Relaxed structures: Fm-3m BaF2(111) on P-3m1 SrMg2As2(0001)

7 cells of BaF2(111) on 7 of SrMg2As2(0001), with [3-2-1] along [5-4-10]; the film is strained by +1.1% and +1.1% in the plane and −0.8% along its normal. The learned potential PET-MAD placed the film on the substrate, for up to three pairs of terminations. DFT then relaxed up to 6 Å on each side of the interface, with the rest of the substrate held and the rest of the film rigid, and the same atoms of each slab alone.

The interface (42 As, 42 Ba, 84 F, 42 Mg and 21 Sr atoms), relaxed in r2SCAN+rVV10:
231
Lattice="-2.201 11.4367 0 -8.804 -7.6245 0 0 0 56" pbc="T T F"
Mg -8.808 -2.538 7.248
Mg -4.406 -2.538 7.248
Mg -6.607 1.274 7.248
Mg -2.205 1.274 7.248
Mg -8.808 5.087 7.248
Mg -4.406 5.087 7.248
Mg -2.205 8.899 7.248
As -8.807 -5.081 7.834
As -6.606 -1.269 7.834
As -2.204 -1.269 7.834
As -8.807 2.544 7.834
As -4.405 2.544 7.834
As -6.606 6.356 7.834
As -2.204 6.356 7.834
Sr -8.803 -7.62 9.845
Sr -6.602 -3.808 9.845
Sr -8.803 0.004 9.845
Sr -4.401 0.004 9.845
Sr -6.602 3.816 9.845
Sr -2.2 3.816 9.845
Sr -4.401 7.629 9.845
As -8.804 -2.542 11.764
As -4.402 -2.541 11.764
As -6.603 1.271 11.764
As -2.201 1.271 11.764
As -8.804 5.083 11.764
As -4.402 5.083 11.764
As -2.201 8.895 11.764
Mg -8.804 -5.083 12.57
Mg -6.603 -1.271 12.57
Mg -2.201 -1.271 12.57
Mg -8.804 2.542 12.57
Mg -4.402 2.541 12.57
Mg -6.603 6.354 12.57
Mg -2.201 6.354 12.57
Mg -8.804 -2.542 14.469
Mg -4.402 -2.541 14.469
Mg -6.603 1.271 14.469
Mg -2.201 1.271 14.469
Mg -8.804 5.083 14.469
Mg -4.402 5.083 14.469
Mg -2.201 8.895 14.469
As -8.804 -5.083 15.276
As -6.603 -1.271 15.276
As -2.201 -1.271 15.276
As -8.804 2.542 15.276
As -4.402 2.541 15.276
As -6.603 6.354 15.276
As -2.201 6.354 15.276
Sr -6.603 -3.812 17.214
Sr -8.804 0 17.214
Sr -4.402 0 17.214
Sr 0 0 17.214
Sr -6.603 3.812 17.214
Sr -2.201 3.812 17.214
Sr -4.402 7.625 17.214
As -8.804 -2.542 19.153
As -4.402 -2.541 19.153
As -6.603 1.271 19.153
As -2.201 1.271 19.153
As -8.804 5.083 19.153
As -4.402 5.083 19.153
As -2.201 8.895 19.153
Mg -8.804 -5.083 19.959
Mg -6.603 -1.271 19.959
Mg -2.201 -1.271 19.959
Mg -8.804 2.542 19.959
Mg -4.402 2.541 19.959
Mg -6.603 6.354 19.959
Mg -2.201 6.354 19.959
Mg -8.804 -2.542 21.858
Mg -4.402 -2.541 21.858
Mg -6.603 1.271 21.858
Mg -2.201 1.271 21.858
Mg -8.804 5.083 21.858
Mg -4.402 5.083 21.858
Mg -2.201 8.895 21.858
As -8.802 -5.082 22.65
As -6.612 -1.274 22.675
As -2.213 -1.27 22.652
As -8.796 2.531 22.675
As -4.4 2.535 22.694
As -6.599 6.357 22.655
As -2.197 6.356 22.67
Sr -0.023 0.007 24.55
Sr -6.593 3.852 24.55
Sr -6.616 -3.844 24.633
Sr -4.439 -0.06 24.616
Sr -8.806 -0.033 24.628
Sr -2.142 3.832 24.618
Sr -4.409 7.638 24.616
As -8.637 5.05 26.478
As -2.321 9.017 26.464
As -4.466 -2.584 26.594
As -2.241 1.292 26.577
As -8.853 -2.727 26.676
As -4.277 5.145 26.694
As -6.588 1.163 26.884
Mg -4.425 2.608 26.923
Mg -8.858 2.533 27.127
Mg -8.69 -5.447 27.323
Mg -2.405 -1.198 27.292
Mg -6.493 6.361 27.311
Mg -2.027 6.541 27.305
Mg -6.701 -1.492 27.388
F -9.056 2.507 29.015
F -8.343 -6.121 29.193
F -2.831 -0.868 29.242
F -1.832 7.13 29.154
F -6.979 -1.882 29.341
F -6.275 6.43 29.305
Ba -4.63 -2.571 30.226
Ba -3.862 1.595 30.236
Ba -7.86 4.538 30.191
Ba -2.649 10.426 30.241
Ba -8.822 -3.869 30.328
Ba -8.253 0.233 30.254
Ba -3.765 5.899 30.284
F -2.537 3.718 30.368
F -5.408 3.824 30.959
F -6.344 -4.51 31.113
F -5.613 -0.153 31.103
F -4.315 8.41 31.09
F -1.53 1.146 31.202
F -9.65 -1.671 31.314
F -9.11 2.499 31.429
F -4.7 -2.599 32.89
F -8.138 0.139 32.95
F -4.072 1.733 32.903
F -7.585 4.543 32.901
F -3.563 6.044 32.922
F -2.832 10.409 32.937
F -8.808 -4.217 32.95
Ba -6.298 -4.591 33.82
Ba -5.669 -0.249 33.802
Ba -1.567 1.376 33.81
Ba -5.082 4.06 33.777
Ba -4.403 8.457 33.807
Ba -9.78 -1.87 33.854
Ba -9.126 2.475 33.912
F -7.875 -6.607 34.701
F -7.246 -2.25 34.701
F -3.158 -0.616 34.701
F -6.617 2.107 34.701
F -2.529 3.741 34.701
F -5.988 6.464 34.701
F -1.901 8.097 34.701
F -6.302 -4.609 36.491
F -9.761 -1.886 36.491
F -5.673 -0.252 36.491
F -1.585 1.382 36.491
F -9.132 2.471 36.491
F -5.044 4.105 36.491
F -4.415 8.462 36.491
Ba -7.874 -6.606 37.359
Ba -7.245 -2.249 37.359
Ba -3.158 -0.615 37.359
Ba -6.616 2.108 37.359
Ba -2.529 3.742 37.359
Ba -5.987 6.465 37.359
Ba -1.9 8.098 37.359
F -8.818 -4.247 38.227
F -4.73 -2.613 38.227
F -8.189 0.11 38.227
F -4.102 1.744 38.227
F -7.56 4.467 38.227
F -3.473 6.1 38.227
F -2.844 10.457 38.227
F -7.874 -6.606 40.016
F -7.245 -2.249 40.016
F -3.158 -0.615 40.016
F -6.616 2.108 40.016
F -2.529 3.742 40.016
F -5.987 6.465 40.016
F -1.9 8.099 40.016
Ba -8.817 -4.246 40.884
Ba -4.73 -2.612 40.884
Ba -8.188 0.111 40.884
Ba -4.101 1.745 40.884
Ba -7.56 4.468 40.884
Ba -3.472 6.102 40.884
Ba -2.843 10.458 40.884
F -6.303 -4.61 41.752
F -9.761 -1.887 41.752
F -5.674 -0.253 41.752
F -1.586 1.381 41.752
F -9.132 2.47 41.752
F -5.045 4.104 41.752
F -4.416 8.46 41.752
F -8.817 -4.246 43.541
F -4.73 -2.612 43.541
F -8.188 0.111 43.541
F -4.101 1.745 43.541
F -7.56 4.468 43.541
F -3.472 6.102 43.541
F -2.843 10.459 43.541
Ba -6.307 -4.609 44.419
Ba -9.766 -1.886 44.419
Ba -5.678 -0.253 44.419
Ba -1.591 1.381 44.419
Ba -9.137 2.47 44.419
Ba -5.049 4.104 44.419
Ba -4.42 8.461 44.419
F -7.874 -6.606 45.307
F -7.245 -2.249 45.307
F -3.158 -0.615 45.307
F -6.616 2.108 45.307
F -2.529 3.742 45.307
F -5.988 6.465 45.307
F -1.9 8.099 45.307
F -6.302 -4.614 47.056
F -9.761 -1.891 47.056
F -5.673 -0.257 47.056
F -1.586 1.376 47.056
F -9.132 2.466 47.056
F -5.045 4.099 47.056
F -4.416 8.456 47.056
Ba -7.877 -6.613 47.938
Ba -7.249 -2.256 47.938
Ba -3.161 -0.623 47.938
Ba -6.62 2.1 47.938
Ba -2.532 3.734 47.938
Ba -5.991 6.457 47.938
Ba -1.903 8.091 47.938
F -8.817 -4.251 48.731
F -4.729 -2.617 48.731
F -8.188 0.106 48.731
F -4.1 1.739 48.731
F -7.559 4.462 48.731
F -3.472 6.096 48.731
F -2.843 10.453 48.731

The strained slab of Fm-3m BaF2(111) alone (42 Ba and 84 F atoms), relaxed in r2SCAN+rVV10:
126
Lattice="-2.201 11.4367 0 -8.804 -7.6245 0 0 0 33.6" pbc="T T F"
F -7.879 -6.626 7.193
F -7.25 -2.269 7.194
F -3.161 -0.636 7.194
F -6.62 2.087 7.193
F -2.533 3.721 7.193
F -5.993 6.443 7.198
F -1.903 8.077 7.197
Ba -8.823 -4.269 7.985
Ba -4.738 -2.635 7.985
Ba -8.196 0.09 7.984
Ba -4.106 1.722 7.985
Ba -7.566 4.444 7.984
Ba -3.479 6.078 7.986
Ba -2.851 10.436 7.985
F -6.306 -4.63 8.868
F -9.766 -1.909 8.867
F -5.677 -0.274 8.866
F -1.591 1.358 8.867
F -9.136 2.449 8.867
F -5.051 4.083 8.866
F -4.421 8.438 8.868
F -8.822 -4.266 10.614
F -4.734 -2.633 10.613
F -8.193 0.091 10.612
F -4.106 1.724 10.612
F -7.563 4.449 10.612
F -3.478 6.082 10.612
F -2.847 10.438 10.613
Ba -6.308 -4.632 11.501
Ba -9.766 -1.908 11.498
Ba -5.678 -0.275 11.501
Ba -1.592 1.361 11.501
Ba -9.137 2.448 11.501
Ba -5.051 4.082 11.499
Ba -4.42 8.439 11.5
F -7.877 -6.627 12.378
F -7.249 -2.27 12.378
F -3.161 -0.636 12.378
F -6.62 2.087 12.378
F -2.532 3.721 12.378
F -5.991 6.444 12.378
F -1.903 8.078 12.378
F -6.305 -4.628 14.167
F -9.763 -1.905 14.167
F -5.676 -0.272 14.167
F -1.588 1.362 14.167
F -9.134 2.451 14.167
F -5.047 4.085 14.167
F -4.418 8.442 14.167
Ba -7.877 -6.626 15.035
Ba -7.248 -2.269 15.035
Ba -3.16 -0.635 15.035
Ba -6.619 2.088 15.035
Ba -2.531 3.722 15.035
Ba -5.99 6.445 15.035
Ba -1.903 8.079 15.035
F -8.821 -4.267 15.903
F -4.733 -2.633 15.903
F -8.192 0.09 15.903
F -4.104 1.724 15.903
F -7.563 4.447 15.903
F -3.475 6.081 15.903
F -2.847 10.438 15.903
F -7.877 -6.625 17.692
F -7.248 -2.269 17.692
F -3.16 -0.635 17.692
F -6.619 2.088 17.692
F -2.531 3.722 17.692
F -5.99 6.445 17.692
F -1.903 8.079 17.692
Ba -8.82 -4.266 18.56
Ba -4.732 -2.632 18.56
Ba -8.191 0.091 18.56
Ba -4.104 1.725 18.56
Ba -7.562 4.448 18.56
Ba -3.475 6.082 18.56
Ba -2.846 10.439 18.56
F -6.305 -4.63 19.428
F -9.764 -1.907 19.428
F -5.676 -0.273 19.428
F -1.589 1.361 19.428
F -9.135 2.45 19.428
F -5.048 4.084 19.428
F -4.419 8.441 19.428
F -8.82 -4.266 21.218
F -4.732 -2.632 21.218
F -8.191 0.091 21.218
F -4.104 1.725 21.218
F -7.562 4.448 21.218
F -3.475 6.082 21.218
F -2.846 10.439 21.218
Ba -6.31 -4.629 22.096
Ba -9.768 -1.906 22.096
Ba -5.681 -0.273 22.096
Ba -1.593 1.361 22.096
Ba -9.139 2.45 22.096
Ba -5.052 4.084 22.096
Ba -4.423 8.441 22.096
F -7.877 -6.626 22.983
F -7.248 -2.269 22.983
F -3.16 -0.635 22.983
F -6.619 2.088 22.983
F -2.532 3.722 22.983
F -5.99 6.445 22.983
F -1.903 8.079 22.983
F -6.305 -4.634 24.732
F -9.764 -1.911 24.732
F -5.676 -0.277 24.732
F -1.589 1.357 24.732
F -9.135 2.446 24.732
F -5.047 4.08 24.732
F -4.418 8.436 24.732
Ba -7.88 -6.633 25.614
Ba -7.251 -2.276 25.614
Ba -3.164 -0.643 25.614
Ba -6.622 2.08 25.614
Ba -2.535 3.714 25.614
Ba -5.994 6.437 25.614
Ba -1.906 8.071 25.614
F -8.819 -4.271 26.407
F -4.732 -2.637 26.407
F -8.191 0.086 26.407
F -4.103 1.719 26.407
F -7.562 4.442 26.407
F -3.474 6.076 26.407
F -2.845 10.433 26.407
